Relaxed surfaces of ZrSO (P213)

Miller indices refer to the conventional cell with roughly a = 5.7 Å. A slab's termination, or an adsorbate's site, needn't be the most stable one. Unless it was free, the lattice is the bulk crystal's, which may come from another functional.

A (111) slab (16 O, 16 S and 16 Zr atoms), relaxed in r2SCAN+rVV10 with the first 18 atoms held:
48
Lattice="8.0697 0 0 4.0348 6.9886 0 0 0 27.1163" pbc="T T F"
Zr 6.625 3.164 11.658
Zr 10.087 4.156 11.658
Zr 7.497 6.658 11.658
O 8.07 4.659 11.778
S 4.035 2.33 11.888
Zr 0 0 12.593
O 2.017 0.281 13.027
O 6.817 1.607 13.027
O 3.27 5.101 13.027
S 9.417 3.108 14.089
S 6.052 4.268 14.089
S 8.739 6.602 14.089
Zr 2.59 0.834 14.952
Zr 6.052 1.826 14.952
Zr 3.462 4.328 14.952
O 4.035 2.33 15.072
S 0 0 15.183
Zr 8.07 4.659 15.888
S 5.59 0.886 7.415
S 2.007 1.704 7.415
S 4.508 4.399 7.415
S 8.07 4.659 8.083
Zr 7.586 2.006 8.455
Zr 10.609 5.566 8.455
Zr 6.014 6.404 8.455
O 0 0 8.643
Zr 4.035 2.33 9.196
O 3.324 0.4 9.723
O 6.061 2.679 9.723
O 2.719 3.91 9.723
S 8.741 1.939 10.819
S 5.378 5.438 10.819
S 10.09 6.6 10.819
O 7.256 2.786 16.337
O 10.099 4.891 16.337
O 6.855 6.3 16.337
S 5.388 0.696 17.322
S 1.944 1.975 17.322
S 4.773 4.318 17.322
Zr 7.347 1.983 18.263
Zr 10.749 5.371 18.263
Zr 6.113 6.623 18.263
S 8.07 4.659 18.555
O 0 0 18.699
Zr 4.035 2.33 19.06
O 3.119 0.62 19.605
O 5.973 2.392 19.605
O 3.012 3.977 19.605

A (110) slab (12 O, 12 S and 12 Zr atoms), relaxed in r2SCAN+rVV10:
36
Lattice="5.7061 0 0 0 8.0697 0 0 0 26.4266" pbc="T T F"
S 4.853 6.304 7.464
S 3.97 2.589 7.949
O 1.915 5.158 8.218
Zr 5.216 0.507 8.464
O 1.027 1.987 8.774
Zr 0.402 4.038 8.771
Zr 3.191 5.959 9.479
O 3.618 8.046 9.496
Zr 2.423 1.499 10.192
O 4.806 4.791 10.156
S 0.94 7.407 10.245
S 1.887 4.01 10.888
S 4.769 2.011 11.485
O 1.959 1.246 12.216
Zr 5.296 4.622 12.196
S 3.8 6.702 12.2
Zr 0.396 8.062 12.8
O 0.888 6.061 12.986
O 3.741 4.026 13.441
Zr 3.249 2.025 13.626
O 4.813 0.772 14.211
S 0.947 3.385 14.227
Zr 2.443 5.465 14.23
S 1.916 0.007 14.941
S 4.74 6.077 15.538
Zr 5.276 0.518 16.235
S 3.793 2.68 16.182
O 1.953 5.296 16.27
O 0.765 2.041 16.931
Zr 0.338 4.128 16.948
O 3.88 0.03 17.652
Zr 3.255 6.049 17.656
Zr 2.363 1.51 17.962
O 4.768 4.929 18.208
S 1.117 7.498 18.478
S 2 3.783 18.962

A (221) slab (24 O, 24 S and 24 Zr atoms), relaxed in r2SCAN+rVV10 with the first 27 atoms held:
72
Lattice="8.0697 0 0 4.0348 12.1045 0 0 0 27.0662" pbc="T T F"
O 6.052 9.994 11.368
S 1.348 0.898 11.62
S 4.035 4.931 11.616
O 3.27 7.907 11.958
Zr 3.462 2.308 12.118
S 8.739 9.641 12.571
O 4.035 0.417 12.778
Zr 10.087 12.005 12.799
Zr 8.07 2.881 12.928
O 6.817 4.545 12.909
Zr 6.625 11.05 13.069
S 6.052 7.394 13.206
O 2.017 3.27 13.27
S 9.417 6.278 13.522
S 4.035 10.31 13.518
O 7.305 1.183 13.86
Zr 3.462 7.688 14.02
S 4.705 2.916 14.473
Zr 6.052 5.28 14.701
O 4.035 5.797 14.68
Zr 8.07 8.261 14.83
O 6.817 9.925 14.811
Zr 2.59 4.325 14.971
S 2.017 0.67 15.108
O 10.087 8.649 15.172
S 8.07 3.586 15.42
S 9.417 11.658 15.424
S 1.738 3.075 7.515
S 5.48 2.222 7.708
Zr 7.494 3.357 8.595
S 4.492 11.01 8.601
Zr 1.931 1.096 9.117
O 2.865 5.693 9.095
O 7.977 1.586 9.247
Zr 4.007 4.139 9.182
S 7.958 11.461 9.186
Zr 6.461 0.159 9.306
O 6.052 4.713 9.347
S 10.028 8.761 9.355
S 5.513 7.746 9.613
O 3.259 2.427 10.063
Zr 7.567 9.023 10.313
S 8.71 4.236 10.694
Zr 10.18 6.611 10.731
O 8.123 7.085 10.806
Zr 4.045 9.552 10.952
O 10.797 11.253 11.026
Zr 6.605 5.718 11.134
S 6.015 2.011 11.282
O 7.247 6.603 15.757
Zr 7.533 0.922 15.932
S 4.746 8.305 16.316
Zr 6.118 10.723 16.593
O 2.769 3.236 16.754
O 4.053 11.202 16.845
Zr 3.966 1.499 16.854
S 9.991 6.104 16.899
Zr 10.72 9.619 16.888
O 6.055 1.876 16.992
S 5.315 4.942 17.203
S 8.063 9.001 17.4
O 7.21 11.968 17.634
Zr 7.278 6.476 17.84
S 8.651 1.793 18.549
Zr 6.566 3.113 18.472
Zr 1.979 4.122 18.461
Zr 3.93 6.93 18.532
O 2.941 8.668 18.583
O 7.975 4.743 18.736
O 5.87 7.138 19.036
S 4.305 2.476 19.306
O 3.006 5.441 19.506

A (201) slab (20 O, 20 S and 20 Zr atoms), relaxed in r2SCAN+rVV10:
60
Lattice="5.7061 0 0 0 12.7593 0 0 0 27.2754" pbc="T T F"
S 1.489 5.455 7.526
O 1.767 11.352 7.628
O 3.368 1.554 7.652
S 4.217 8.671 8.061
Zr 2.408 3.214 8.303
Zr 0.475 10.293 8.646
Zr 2.956 12.659 8.617
S 0.77 1.375 8.825
Zr 5.581 6.779 8.996
S 4.664 4.18 9.162
O 1.23 8.399 9.165
O 4.76 11.612 9.369
O 1.913 3.744 10.195
O 3.865 6.717 10.312
Zr 2.661 8.321 10.615
S 1.902 11.033 10.566
S 3.726 1.27 10.864
Zr 0.361 2.684 11.051
Zr 3.274 4.924 11.215
S 1.033 6.4 11.317
Zr 5.26 12.032 11.426
S 4.868 9.365 11.661
O 0.828 0.836 11.859
O 4.816 3.941 12.135
O 2.089 8.799 12.613
O 3.79 11.865 12.887
S 1.881 3.379 13.05
Zr 2.45 0.705 13.171
S 3.858 6.422 13.426
Zr 0.495 7.846 13.562
Zr 3.348 10.017 13.713
S 1.005 11.441 13.849
Zr 5.303 4.399 14.104
S 4.735 1.725 14.226
O 0.937 5.998 14.389
O 4.942 9.064 14.663
O 1.963 1.163 15.14
O 3.681 4.268 15.417
S 2.015 8.498 15.614
Zr 2.407 5.831 15.85
S 3.886 11.463 15.958
Zr 0.421 0.18 16.06
Zr 3.214 2.42 16.225
S 0.873 3.834 16.411
S 4.755 6.83 16.71
Zr 5.514 9.542 16.661
O 1.012 11.146 16.964
O 4.766 1.359 17.081
O 1.907 6.251 17.906
S 1.811 0.924 18.113
O 4.083 9.464 18.111
Zr 2.728 11.084 18.279
S 3.623 3.729 18.45
Zr 3.328 7.571 18.63
Zr 0.103 5.204 18.658
Zr 5.261 1.89 18.973
S 1.364 9.192 19.214
O 0.515 3.55 19.624
O 4.62 6.511 19.648
S 4.342 12.408 19.749
